Relaxed structures: Pm-3m Ca3SnO(110) on F-43m GaP(110)

2 cells of Ca3SnO(110) on 3 of GaP(110), with [1-10] along [1-1-2]; the film is strained by −2.1% and −2.1% in the plane and +1.2% along its normal. The learned potential PET-MAD placed the film on the substrate, for up to three pairs of terminations. DFT then relaxed up to 6 Å on each side of the interface, with the rest of the substrate held and the rest of the film rigid, and the same atoms of each slab alone.

The strained slab of Pm-3m Ca3SnO(110) alone (42 Ca, 14 O and 14 Sn atoms), relaxed in r2SCAN+rVV10:
70
Lattice="3.8427 5.4344 0 -7.6854 5.4344 0 0 0 38.4" pbc="T T F"
Ca 0.817 2.135 7.544
Ca -3.026 4.852 7.544
Ca -2.34 1.744 8.835
Ca -6.183 4.462 8.835
O -0.238 0.642 8.909
O -4.081 3.359 8.909
Sn -0.383 4.513 8.988
Sn -4.226 7.23 8.988
Ca 2.503 4.518 10.467
Ca -1.34 7.235 10.467
Ca 0.563 1.774 10.736
Ca -3.28 4.492 10.736
Sn -2.299 1.802 12.325
Sn -6.141 4.52 12.325
Ca -0.346 4.564 12.341
Ca -4.188 7.282 12.341
O 1.565 3.191 12.354
O -2.277 5.908 12.354
Ca 0.603 1.829 14.04
Ca -3.239 4.547 14.04
Ca 2.525 4.547 14.04
Ca -1.318 7.264 14.04
O -0.357 0.471 15.76
Ca -2.279 1.829 15.76
O -4.2 3.188 15.76
Ca -6.121 4.547 15.76
Sn -0.357 4.547 15.76
Sn -4.2 7.264 15.76
Ca 0.603 1.829 17.48
Ca -3.239 4.547 17.48
Ca 2.525 4.547 17.48
Ca -1.318 7.264 17.48
Sn -2.279 1.829 19.2
O 1.564 3.188 19.2
Sn -6.121 4.547 19.2
Ca -0.357 4.547 19.2
O -2.279 5.905 19.2
Ca -4.2 7.264 19.2
Ca 0.603 1.829 20.92
Ca -3.239 4.547 20.92
Ca 2.525 4.547 20.92
Ca -1.318 7.264 20.92
O -0.357 0.471 22.64
Ca -2.279 1.829 22.64
O -4.2 3.188 22.64
Ca -6.121 4.547 22.64
Sn -0.357 4.547 22.64
Sn -4.2 7.264 22.64
Ca 0.603 1.829 24.36
Ca -3.239 4.547 24.36
Ca 2.525 4.547 24.36
Ca -1.318 7.264 24.36
Sn -2.298 1.805 26.047
O 1.562 3.187 26.04
Sn -6.14 4.522 26.047
O -2.281 5.905 26.04
Ca -0.344 4.568 26.071
Ca -4.187 7.285 26.071
Ca 0.56 1.771 27.663
Ca -3.283 4.488 27.663
Ca 2.492 4.501 27.952
Ca -1.35 7.218 27.952
Sn -0.388 4.507 29.435
Sn -4.231 7.224 29.435
O -0.253 0.627 29.508
O -4.096 3.344 29.508
Ca -2.346 1.738 29.593
Ca -6.189 4.455 29.593
Ca 0.802 2.118 30.881
Ca -3.041 4.835 30.881
